Relaxed structures from a DFT study of a regular Si-Si bond near the interface of nitrided SiO2 on Si(001)

They can include metastable forms and reference structures, such as a clean host or a free molecule. Learned potentials proposed many of the starting structures, and made any amorphous part.

A reaction's end (H7N9O79SSi169), relaxed in r2SCAN:
265
Lattice="12.1738 0 0 0 12.1738 0 0.1774 0.0424 29.7856" pbc="T T T"
O 0.755 5.768 0.127
O 4.865 9.841 0.166
O 7.222 2.586 0.301
Si 10.7 11.716 0.334
Si 1.615 0.283 0.365
Si 4.043 5.377 0.544
Si 8.771 3.043 0.552
O 1.297 3.41 0.642
Si 10.775 7.875 0.59
Si 6.362 10.359 0.609
Si 5.788 1.909 0.659
Si 8.495 6.992 0.726
Si 3.418 9.273 0.72
Si 0.084 6.336 1.554
Si 9.801 1.255 1.732
Si 1.421 2.204 1.743
Si 10.954 9.869 1.804
Si 4.864 3.659 1.897
Si 8.623 4.959 1.88
Si 3.768 7.284 1.869
Si 7.358 8.641 1.901
Si 6.112 0.032 1.997
Si 2.426 10.932 1.964
Si 11.655 1.834 3.097
Si 10.574 5.431 3.083
Si 1.852 6.747 3.118
Si 8.038 0.61 3.212
Si 3.091 2.962 3.245
Si 6.75 4.317 3.19
Si 5.569 7.911 3.237
Si 9.179 9.278 3.241
Si 0.606 10.294 3.243
Si 4.251 11.635 3.295
Si 9.875 7.319 4.437
Si 0.05 0.019 4.526
Si 7.394 2.47 4.526
Si 11.071 3.642 4.517
Si 2.445 4.876 4.48
Si 6.164 6.098 4.593
Si 1.269 8.498 4.581
Si 4.913 9.754 4.563
Si 3.715 1.24 4.684
Si 8.595 11.022 4.653
Si 1.852 0.613 5.95
Si 5.591 1.855 5.94
Si 9.224 3.071 5.883
Si 0.679 4.268 5.907
Si 4.287 5.481 5.874
Si 8.047 6.711 5.858
Si 11.62 7.906 5.913
Si 3.105 9.127 5.922
Si 6.742 10.372 5.931
Si 10.446 11.605 5.955
Si 7.401 8.524 7.24
Si 6.164 0.019 7.296
Si 9.824 1.261 7.281
Si 1.281 2.462 7.29
Si 4.936 3.684 7.268
Si 8.622 4.9 7.255
Si 0.064 6.089 7.273
Si 3.714 7.295 7.27
Si 11.042 9.743 7.277
Si 2.493 10.95 7.281
Si 8.005 0.621 8.631
Si 3.117 3.065 8.639
Si 6.774 4.303 8.612
Si 10.428 5.5 8.646
Si 1.891 6.696 8.638
Si 5.57 7.902 8.602
Si 9.208 9.136 8.623
Si 4.326 11.576 8.628
Si 11.637 1.863 8.652
Si 0.691 10.328 8.651
Si 3.718 1.229 9.979
Si 7.392 2.462 9.956
Si 11.047 3.691 10.01
Si 2.531 4.897 10.019
Si 6.175 6.111 10.009
Si 9.806 7.322 10.012
Si 1.283 8.502 10.024
Si 4.949 9.732 9.959
Si 8.607 10.957 9.98
Si 0.086 12.181 9.97
Si 1.901 0.606 11.345
Si 5.56 1.849 11.296
Si 9.208 3.082 11.33
Si 3.136 9.11 11.344
Si 6.772 10.335 11.319
Si 10.447 11.562 11.32
Si 0.705 4.284 11.374
Si 4.354 5.535 11.396
Si 7.995 6.696 11.392
Si 11.621 7.914 11.396
Si 9.841 1.233 12.621
Si 6.151 12.182 12.621
Si 1.353 2.445 12.706
Si 5.02 3.676 12.675
Si 7.359 8.53 12.728
Si 11.013 9.768 12.74
Si 2.501 10.928 12.685
Si 8.602 4.857 12.759
Si 12.233 6.082 12.759
Si 3.743 7.364 12.806
Si 7.989 0.663 13.906
Si 11.648 1.855 14.009
Si 3.224 3.07 14.016
Si 4.335 11.542 13.993
Si 6.795 4.222 14.135
Si 10.441 5.381 14.142
Si 1.856 6.753 14.114
Si 9.182 9.136 14.078
Si 0.696 10.306 14.104
Si 5.589 7.968 14.198
Si 0.333 0.112 15.312
Si 3.885 1.222 15.32
Si 2.562 4.889 15.339
Si 8.512 11.049 15.299
Si 7.54 2.393 15.431
Si 9.804 7.262 15.38
Si 11.094 3.546 15.538
Si 6.179 6.036 15.505
Si 4.975 9.885 15.542
Si 1.194 8.521 15.585
H 11.386 11.798 16.33
Si 5.838 1.308 16.612
Si 2.052 0.963 16.716
Si 0.969 3.897 16.703
Si 4.183 5.842 16.741
Si 7.935 6.978 16.728
Si 6.606 11.226 16.725
Si 3.185 8.911 16.797
Si 9.86 12.172 16.817
Si 9.496 2.417 16.892
Si 11.381 8.077 16.881
H 10.792 9.445 16.923
O 3.718 7.384 17.028
O 7.254 8.496 17.026
O 1.751 2.511 17.149
H 5.566 1.844 17.974
O 0.778 4.892 17.98
O 2.342 12.161 17.995
O 8.724 3.283 18.122
O 4.2 5.196 18.246
S 11.385 1.919 18.317
N 9.824 11.26 18.304
N 2.96 9.506 18.435
O 0.355 10.529 18.392
N 7.09 10.787 18.412
Si 6.989 9.072 18.536
Si 1.91 10.822 18.81
Si 8.381 6.661 19.022
O 5.507 8.676 19.007
Si 11.172 7.457 19.244
Si 11.135 10.568 19.229
Si 8.363 11.638 19.192
O 8.133 1.081 19.356
O 8.062 8.242 19.448
H 10.886 1.715 19.543
O 7.142 5.754 19.511
Si 8.257 2.702 19.56
Si 0.827 5.218 19.561
Si 4.015 8.748 19.602
N 9.927 6.2 19.672
O 0.41 6.79 19.728
Si 3.767 5.618 19.76
O 6.793 3.24 20.036
O 3.618 7.219 19.961
O 2.319 4.975 20.128
N 10.934 9.003 20.064
O 11.86 4.364 20.327
O 1.93 11.062 20.408
O 11.252 11.669 20.429
Si 6.502 4.741 20.588
Si 10.329 4.797 20.708
O 4.915 4.998 20.72
O 8.659 11.131 20.707
N 9.339 3.302 20.808
O 4.021 9.653 20.953
Si 10.015 11.646 21.478
Si 2.889 10.602 21.628
Si 10.711 8.992 21.805
O 7.327 5.056 21.95
O 9.789 0.893 22.114
Si 9.277 2.403 22.324
O 10.444 5.34 22.256
O 9.407 8.159 22.266
O 3.454 11.961 22.294
O 10.444 10.466 22.467
O 12.025 8.46 22.592
O 2.139 9.726 22.748
O 7.816 2.251 23.05
O 5.829 0.503 23.094
O 10.364 3.006 23.343
Si 7.03 5.664 23.414
Si 10.969 4.488 23.535
O 5.436 5.523 23.492
Si 4.286 0.324 23.558
O 0.405 4.44 23.602
O 7.402 7.23 23.594
Si 0.936 9.107 23.611
Si 8.725 8.164 23.749
Si 6.967 1.229 23.998
O 2.881 5.238 24.008
O 3.838 1.779 24.153
O 8.38 9.655 24.312
O 7.782 4.781 24.547
O 7.913 0.08 24.577
O 1.434 7.916 24.584
O 0.355 10.268 24.563
Si 1.552 4.639 24.712
Si 4.351 5.43 24.652
H 9.645 7.531 24.686
O 4.124 11.398 24.737
O 10.365 5.033 24.928
O 10.282 11.457 25.091
O 6.166 1.955 25.247
Si 8.728 11 25.16
Si 4.609 2.459 25.44
O 1.856 3.292 25.547
O 4.639 4.081 25.504
O 4.494 6.789 25.517
Si 8.965 4.636 25.65
Si 11.657 10.919 25.74
O 1.078 5.655 25.853
Si 0.892 7.23 25.948
O 5.343 9.39 25.883
Si 4.341 10.653 26.139
O 11.495 7.458 26.208
O 9.041 3.134 26.252
Si 5.251 7.866 26.465
O 0.357 12.054 26.484
O 2.964 10.006 26.718
O 8.359 10.759 26.713
O 6.731 7.362 26.797
N 3.755 2.039 26.896
O 8.703 5.646 26.863
O 11.25 9.889 26.912
Si 2.275 2.932 27.073
O 1.692 7.775 27.228
O 4.848 11.747 27.241
O 9.209 8.194 27.254
Si 10.807 8.405 27.316
O 10.79 1.477 27.471
Si 8.138 7.009 27.488
Si 9.389 2.259 27.58
O 1.142 2.024 27.743
Si 2.856 8.739 27.735
Si 12.239 0.84 27.76
H 7.26 1.339 27.773
O 4.29 7.965 27.77
N 8.226 1.044 27.851
Si 4.203 0.843 28.042
O 2.333 4.247 28.043
Si 8.438 11.546 28.125
O 9.542 3.306 28.828
O 11.347 8.081 28.791
O 9.857 11.325 28.903
O 2.944 0.403 28.965
O 5.342 1.478 29.003
O 7.29 10.848 29.025
O 7.925 6.797 29.062
H 5.127 5.616 29.168
O 2.55 9.184 29.245
N 0.211 0.1 29.341
Si 2.098 4.698 29.601

A reaction's end (H7N9O79SSi169), relaxed in HSE06:
265
Lattice="12.1738 0 0 0 12.1738 0 0.1774 0.0424 29.7856" pbc="T T T"
O 0.74 5.75 0.155
O 4.875 9.829 0.186
O 7.216 2.59 0.336
Si 10.701 11.727 0.345
Si 1.611 0.295 0.379
Si 8.764 3.043 0.574
Si 4.022 5.373 0.578
Si 10.764 7.877 0.621
Si 6.368 10.359 0.624
Si 5.78 1.915 0.682
O 1.282 3.399 0.671
Si 3.425 9.273 0.734
Si 8.495 6.986 0.761
Si 0.073 6.333 1.574
Si 9.793 1.256 1.751
Si 1.408 2.2 1.774
Si 10.942 9.878 1.821
Si 4.855 3.66 1.924
Si 8.614 4.954 1.91
Si 3.753 7.286 1.892
Si 7.349 8.639 1.92
Si 6.101 0.033 2.012
Si 2.421 10.934 1.97
Si 11.64 1.837 3.12
Si 10.562 5.437 3.105
Si 1.836 6.754 3.138
Si 8.025 0.612 3.227
Si 6.738 4.319 3.215
Si 3.08 2.964 3.268
Si 5.556 7.914 3.255
Si 9.166 9.285 3.256
Si 0.598 10.301 3.253
Si 4.238 11.64 3.308
Si 0.035 0.021 4.54
Si 7.378 2.469 4.544
Si 11.056 3.647 4.536
Si 2.43 4.881 4.496
Si 9.856 7.326 4.451
Si 6.147 6.103 4.612
Si 1.25 8.505 4.595
Si 4.896 9.758 4.575
Si 3.701 1.241 4.702
Si 8.577 11.025 4.67
Si 9.206 3.078 5.898
Si 0.663 4.275 5.922
Si 4.269 5.486 5.889
Si 8.027 6.721 5.874
Si 11.599 7.917 5.925
Si 3.086 9.132 5.933
Si 6.72 10.377 5.945
Si 1.835 0.617 5.962
Si 5.575 1.857 5.958
Si 10.429 11.61 5.967
Si 6.14 0.02 7.312
Si 9.805 1.266 7.289
Si 1.262 2.466 7.298
Si 4.916 3.688 7.28
Si 8.6 4.907 7.266
Si 0.046 6.1 7.281
Si 3.691 7.3 7.28
Si 7.373 8.531 7.257
Si 11.018 9.75 7.29
Si 2.471 10.954 7.29
Si 7.984 0.627 8.637
Si 3.094 3.068 8.647
Si 6.751 4.313 8.622
Si 10.407 5.514 8.648
Si 1.87 6.705 8.649
Si 5.537 7.912 8.618
Si 9.18 9.148 8.636
Si 4.299 11.577 8.641
Si 11.618 1.867 8.657
Si 0.668 10.334 8.658
Si 3.685 1.23 9.986
Si 7.368 2.468 9.958
Si 11.03 3.704 10.002
Si 2.506 4.9 10.023
Si 6.149 6.121 10.019
Si 9.786 7.333 10.015
Si 1.26 8.512 10.033
Si 4.9 9.733 9.983
Si 8.576 10.968 9.994
Si 0.061 12.184 9.975
Si 5.53 1.853 11.291
Si 9.192 3.095 11.315
Si 6.729 10.346 11.323
Si 10.423 11.567 11.326
Si 1.871 0.602 11.355
Si 0.681 4.286 11.374
Si 4.325 5.541 11.4
Si 7.971 6.72 11.391
Si 11.598 7.931 11.397
Si 3.085 9.125 11.385
Si 9.84 1.259 12.606
Si 6.081 12.184 12.625
Si 1.311 2.441 12.701
Si 4.987 3.674 12.671
Si 8.588 4.874 12.735
Si 12.215 6.094 12.744
Si 7.338 8.555 12.732
Si 10.997 9.777 12.75
Si 2.423 10.939 12.737
Si 3.709 7.358 12.819
Si 7.962 0.663 13.836
Si 11.649 1.811 14.023
Si 3.189 3.048 14.003
Si 4.269 11.557 14.027
Si 6.773 4.253 14.1
Si 10.416 5.419 14.115
Si 1.823 6.734 14.132
Si 9.157 9.183 14.082
Si 5.567 7.981 14.183
Si 0.612 10.354 14.18
Si 7.411 2.358 15.341
Si 2.52 4.837 15.343
Si 8.532 11.135 15.284
Si 3.753 1.223 15.37
Si 9.784 7.293 15.362
Si 12.191 0.052 15.513
Si 11.042 3.561 15.467
Si 6.164 6.053 15.479
Si 4.962 9.883 15.536
Si 1.178 8.524 15.583
Si 5.757 1.279 16.599
Si 1.865 0.912 16.735
Si 9.366 2.408 16.653
Si 0.878 3.86 16.683
Si 4.166 5.819 16.696
Si 7.926 6.982 16.712
Si 6.625 11.227 16.668
Si 10.116 12.181 16.669
Si 3.188 8.89 16.787
Si 11.366 8.098 16.864
H 10.79 9.472 16.902
O 3.705 7.355 16.994
O 7.255 8.5 16.993
O 1.384 2.401 17.259
O 0.715 4.89 17.933
H 5.586 1.837 17.966
O 2.323 12.142 17.998
O 9.033 3.214 18.087
O 4.224 5.157 18.189
N 9.968 11.355 18.221
N 7.193 10.816 18.33
N 3.012 9.482 18.428
O 0.42 10.469 18.382
Si 7.042 9.114 18.494
Si 1.961 10.786 18.816
Si 8.399 6.699 19.01
O 5.568 8.747 18.998
Si 8.48 11.678 19.073
Si 11.175 7.489 19.218
Si 11.196 10.587 19.192
O 8.205 1.105 19.269
O 8.125 8.29 19.394
Si 8.388 2.706 19.488
Si 0.831 5.252 19.498
O 7.147 5.848 19.551
Si 4.077 8.73 19.586
Si 3.809 5.584 19.701
N 9.94 6.228 19.661
O 0.42 6.817 19.675
O 6.914 3.295 19.864
O 3.729 7.183 19.908
O 2.327 5.006 20.048
N 10.953 9.033 20.038
O 11.868 4.386 20.261
O 1.985 10.992 20.416
O 11.34 11.715 20.368
Si 6.541 4.729 20.535
O 4.94 4.91 20.648
O 8.768 11.163 20.586
H 0.35 2.152 20.729
Si 10.353 4.825 20.69
N 9.393 3.319 20.781
O 4.051 9.575 20.969
S 1.42 1.783 21.44
Si 10.088 11.691 21.399
Si 2.932 10.532 21.644
H 1.654 3.042 21.827
Si 10.723 9.035 21.775
O 7.311 4.983 21.94
O 9.819 0.918 22.052
O 10.487 5.35 22.236
O 9.415 8.216 22.242
Si 9.306 2.415 22.295
O 3.538 11.863 22.312
O 10.478 10.518 22.408
O 12.025 8.492 22.571
O 2.167 9.676 22.767
O 7.851 2.24 23.027
O 5.864 0.499 23.083
O 10.376 3.022 23.325
Si 7.03 5.648 23.386
Si 10.971 4.501 23.535
O 5.431 5.555 23.467
O 7.44 7.206 23.535
Si 4.334 0.282 23.566
O 0.403 4.479 23.644
Si 0.93 9.105 23.612
Si 8.732 8.178 23.719
Si 6.995 1.232 23.984
O 2.881 5.253 24.013
O 3.853 1.733 24.15
O 8.365 9.653 24.31
O 7.76 4.777 24.541
O 7.93 0.086 24.581
Si 4.361 5.43 24.637
O 1.37 7.901 24.593
O 0.369 10.278 24.558
Si 1.563 4.66 24.742
H 9.662 7.553 24.653
O 4.2 11.38 24.766
O 10.331 5.04 24.91
O 10.281 11.426 25.083
O 6.18 1.957 25.223
Si 8.724 10.994 25.161
Si 4.62 2.443 25.422
O 4.65 4.064 25.456
O 4.515 6.772 25.523
O 1.88 3.308 25.557
Si 8.943 4.634 25.645
Si 11.652 10.9 25.738
O 1.116 5.665 25.9
O 5.355 9.373 25.94
Si 0.865 7.232 25.975
Si 4.368 10.648 26.176
O 9.039 3.143 26.267
O 11.467 7.398 26.257
Si 5.24 7.845 26.497
O 0.326 12.031 26.509
O 2.981 10.015 26.736
O 8.36 10.774 26.719
N 3.774 2.046 26.894
O 8.677 5.64 26.857
O 6.706 7.34 26.863
O 11.245 9.846 26.886
Si 2.288 2.927 27.08
O 1.648 7.831 27.237
O 9.188 8.18 27.261
Si 10.785 8.383 27.333
O 4.847 11.751 27.278
O 10.796 1.504 27.486
Si 8.128 6.992 27.514
Si 9.39 2.271 27.597
O 1.152 2.004 27.716
Si 2.842 8.75 27.747
Si 12.232 0.84 27.767
H 7.267 1.347 27.8
O 4.247 7.932 27.775
N 8.232 1.052 27.869
Si 4.207 0.859 28.059
O 2.335 4.219 28.079
Si 8.446 11.554 28.136
O 11.306 8.094 28.819
O 9.53 3.31 28.85
O 9.869 11.34 28.906
O 2.947 0.442 28.99
O 5.338 1.501 29.022
O 7.955 6.77 29.089
O 7.311 10.854 29.051
H 5.103 5.617 29.203
O 2.559 9.194 29.259
N 0.21 0.118 29.356
Si 2.083 4.682 29.63

A reaction's end (H7N9O79SSi169), relaxed in HSE06:
265
Lattice="12.1738 0 0 0 12.1738 0 0.1774 0.0424 29.7856" pbc="T T T"
O 0.742 5.749 0.155
O 4.878 9.825 0.186
O 7.221 2.583 0.336
Si 10.704 11.723 0.347
Si 1.616 0.288 0.379
Si 8.768 3.04 0.579
Si 4.028 5.367 0.574
Si 10.77 7.877 0.617
Si 6.37 10.354 0.624
Si 5.785 1.907 0.678
O 1.29 3.396 0.668
Si 3.427 9.265 0.73
Si 8.5 6.984 0.755
Si 0.077 6.331 1.575
Si 9.799 1.251 1.752
Si 1.417 2.195 1.769
Si 10.948 9.873 1.823
Si 4.862 3.654 1.918
Si 8.621 4.952 1.908
Si 3.761 7.279 1.889
Si 7.357 8.635 1.919
Si 6.107 0.026 2.011
Si 2.426 10.925 1.968
Si 11.65 1.827 3.116
Si 10.571 5.429 3.103
Si 1.846 6.744 3.135
Si 8.034 0.6 3.225
Si 6.747 4.309 3.21
Si 3.09 2.955 3.263
Si 5.565 7.903 3.252
Si 9.175 9.275 3.257
Si 0.606 10.29 3.253
Si 4.245 11.626 3.305
Si 0.047 0.01 4.538
Si 7.391 2.459 4.537
Si 11.071 3.635 4.531
Si 2.442 4.87 4.492
Si 9.87 7.315 4.451
Si 6.16 6.091 4.608
Si 1.262 8.494 4.594
Si 4.907 9.746 4.573
Si 3.711 1.228 4.694
Si 8.587 11.015 4.669
Si 5.587 1.839 5.946
Si 9.221 3.061 5.891
Si 0.679 4.258 5.919
Si 4.284 5.471 5.884
Si 8.043 6.705 5.869
Si 11.616 7.9 5.925
Si 3.099 9.118 5.931
Si 6.732 10.363 5.943
Si 1.849 0.605 5.957
Si 10.442 11.596 5.964
Si 9.821 1.252 7.286
Si 1.278 2.45 7.299
Si 4.928 3.665 7.267
Si 8.618 4.888 7.258
Si 0.065 6.08 7.279
Si 3.709 7.285 7.276
Si 7.392 8.515 7.25
Si 11.036 9.736 7.286
Si 2.489 10.945 7.284
Si 6.155 12.182 7.308
Si 8.002 0.607 8.634
Si 3.116 3.046 8.647
Si 6.766 4.279 8.602
Si 10.427 5.488 8.643
Si 1.893 6.678 8.645
Si 5.558 7.896 8.611
Si 9.2 9.128 8.629
Si 0.689 10.325 8.649
Si 4.315 11.568 8.638
Si 11.633 1.85 8.657
Si 3.707 1.215 9.998
Si 7.388 2.446 9.955
Si 11.046 3.681 10.008
Si 2.529 4.872 10.027
Si 6.157 6.081 9.988
Si 9.804 7.308 10.004
Si 1.289 8.497 10.008
Si 4.933 9.726 9.971
Si 8.603 10.948 9.988
Si 0.082 12.17 9.976
Si 5.563 1.829 11.3
Si 9.209 3.065 11.321
Si 6.763 10.329 11.321
Si 10.446 11.548 11.326
Si 1.885 0.596 11.364
Si 0.702 4.26 11.379
Si 4.356 5.507 11.4
Si 7.977 6.659 11.351
Si 11.629 7.919 11.366
Si 3.118 9.106 11.356
Si 9.864 1.234 12.62
Si 6.148 12.172 12.643
Si 1.32 2.425 12.736
Si 5.025 3.646 12.686
Si 8.599 4.843 12.736
Si 0.079 6.097 12.715
Si 7.328 8.478 12.673
Si 11.024 9.748 12.733
Si 2.459 10.914 12.706
Si 3.738 7.342 12.793
Si 8.03 0.627 13.902
Si 3.218 3.037 14.013
Si 9.157 9.058 13.985
Si 4.311 11.523 13.987
Si 11.637 1.805 14.066
Si 6.815 4.2 14.14
Si 10.452 5.429 14.066
Si 1.86 6.737 14.105
Si 0.653 10.341 14.15
Si 5.584 7.939 14.173
Si 8.475 10.922 15.2
Si 3.809 1.178 15.33
Si 2.58 4.868 15.326
Si 7.524 2.338 15.438
Si 9.793 7.253 15.358
Si 11.109 3.645 15.457
Si 6.184 6.022 15.494
Si 4.959 9.848 15.511
Si 12.23 12.192 15.503
Si 1.199 8.511 15.565
H 9.447 0.911 16.473
Si 10.156 11.726 16.549
Si 5.8 1.241 16.585
Si 6.613 11.174 16.636
Si 1.926 0.914 16.702
Si 0.97 3.9 16.675
Si 4.191 5.83 16.729
Si 7.931 6.966 16.721
Si 11.39 8.065 16.845
Si 3.189 8.892 16.786
H 10.825 9.447 16.843
Si 9.43 2.798 16.886
O 3.73 7.369 17.015
O 7.259 8.484 17.006
O 1.653 2.473 17.137
H 5.572 1.733 17.97
O 0.796 4.889 17.957
O 2.306 12.168 18.007
S 11.145 2.122 18.107
O 8.596 3.565 18.119
O 4.219 5.188 18.234
N 9.936 11.236 18.209
N 7.176 10.812 18.307
N 3.006 9.512 18.421
O 0.404 10.454 18.391
Si 7.038 9.105 18.504
Si 1.942 10.807 18.809
Si 8.382 6.665 19.016
O 5.559 8.762 19.015
Si 8.457 11.71 19.02
O 8.221 1.174 19.134
H 10.665 1.561 19.224
Si 11.167 7.468 19.22
Si 11.179 10.544 19.205
O 8.098 8.258 19.411
Si 8.245 2.781 19.506
Si 0.837 5.238 19.529
O 7.152 5.783 19.564
Si 4.063 8.769 19.592
Si 3.788 5.629 19.74
N 9.936 6.214 19.653
O 0.411 6.805 19.681
O 3.688 7.232 19.927
O 6.781 3.241 20.049
O 2.328 5.018 20.104
N 10.935 9.006 20.051
O 11.874 4.381 20.296
O 1.954 11.044 20.406
O 11.291 11.697 20.359
Si 6.5 4.745 20.608
O 8.697 11.248 20.559
Si 10.346 4.815 20.683
O 4.913 4.997 20.717
N 9.334 3.338 20.766
O 4.033 9.644 20.961
Si 10.034 11.698 21.384
Si 2.897 10.583 21.635
Si 10.688 9.025 21.783
O 9.823 0.938 22.031
O 7.309 5.032 21.982
O 10.47 5.346 22.231
Si 9.275 2.425 22.279
O 9.391 8.194 22.261
O 3.452 11.937 22.313
O 10.399 10.513 22.387
O 11.995 8.516 22.589
O 2.139 9.705 22.747
O 7.824 2.232 23.012
O 5.824 0.504 23.084
O 10.349 3.022 23.309
Si 7.02 5.668 23.434
Si 10.961 4.495 23.523
O 5.424 5.565 23.499
Si 4.29 0.307 23.568
O 0.393 4.439 23.627
O 7.422 7.225 23.602
Si 0.916 9.13 23.611
Si 8.727 8.183 23.748
Si 6.966 1.232 23.976
O 2.871 5.254 24.018
O 3.829 1.753 24.167
O 8.367 9.665 24.32
O 0.355 10.31 24.549
O 7.906 0.088 24.57
O 7.751 4.78 24.574
O 1.369 7.931 24.593
Si 1.548 4.649 24.726
Si 4.342 5.438 24.657
H 9.669 7.567 24.675
O 4.158 11.38 24.748
O 10.332 5.038 24.902
O 10.272 11.455 25.084
O 6.166 1.966 25.218
Si 8.716 11.012 25.163
Si 4.609 2.456 25.434
O 4.635 4.076 25.48
O 4.494 6.781 25.541
O 1.866 3.309 25.562
Si 8.951 4.641 25.657
Si 11.643 10.923 25.737
O 1.081 5.668 25.865
O 5.345 9.381 25.921
Si 0.865 7.238 25.964
Si 4.349 10.651 26.159
O 9.047 3.15 26.278
O 11.47 7.422 26.256
Si 5.242 7.856 26.495
O 0.328 12.048 26.505
O 2.97 10.01 26.733
O 8.357 10.788 26.719
O 6.713 7.351 26.848
N 3.767 2.053 26.905
O 8.699 5.656 26.865
O 11.239 9.866 26.882
Si 2.281 2.935 27.084
O 1.67 7.804 27.229
O 9.19 8.197 27.272
Si 10.787 8.402 27.335
O 4.837 11.756 27.255
O 10.796 1.504 27.495
Si 8.132 7.005 27.514
Si 9.393 2.275 27.605
O 1.152 2.011 27.732
Si 2.846 8.745 27.745
Si 12.235 0.845 27.774
H 7.269 1.354 27.819
O 4.266 7.952 27.784
N 8.234 1.057 27.877
Si 4.205 0.857 28.056
O 2.327 4.234 28.074
Si 8.446 11.558 28.14
O 11.318 8.111 28.817
O 9.535 3.313 28.858
O 9.868 11.337 28.909
O 2.949 0.43 28.987
O 5.344 1.486 29.018
O 7.31 10.854 29.05
O 7.947 6.779 29.087
H 5.106 5.611 29.196
O 2.557 9.186 29.257
N 0.213 0.112 29.357
Si 2.085 4.684 29.629
